Relaxed structures from a DFT study of a free-standing (110) film of 16 cation layers cut from rock salt (Fm-3m) MgO; bare

They can include metastable forms, forms that only their symmetry keeps from distorting, and reference structures, such as a clean host or a free molecule. Many lattices were held, and may come from another functional. Learned potentials proposed many of the starting structures, and made any amorphous part.

A film (16 Mg and 16 O atoms), relaxed in r2SCAN+rVV10:
32
Lattice="2.9606 0 0 0 4.1869 0 0 0 36.1" pbc="T T F"
O 1.479 0.002 6.988
Mg 1.479 2.095 7.072
Mg 2.959 0.001 8.355
O 2.959 2.095 8.411
O 1.479 0.001 9.912
Mg 1.479 2.095 9.931
Mg 2.959 0.001 11.377
O 2.959 2.095 11.386
O 1.479 0.001 12.868
Mg 1.479 2.095 12.872
Mg 2.959 0.001 14.346
O 2.959 2.094 14.349
O 1.479 0.001 15.829
Mg 1.479 2.094 15.83
Mg 2.959 0.001 17.309
O 2.959 2.094 17.31
O 1.479 0.001 18.79
Mg 1.479 2.094 18.791
Mg 2.959 0 20.27
O 2.959 2.094 20.271
O 1.479 0 21.751
Mg 1.479 2.094 21.753
Mg 2.959 0 23.228
O 2.959 2.094 23.232
O 1.479 0 24.714
Mg 1.479 2.094 24.723
Mg 2.959 0 26.169
O 2.959 2.094 26.188
O 1.479 0 27.689
Mg 1.479 2.094 27.745
Mg 2.959 0 29.028
O 2.959 2.094 29.112
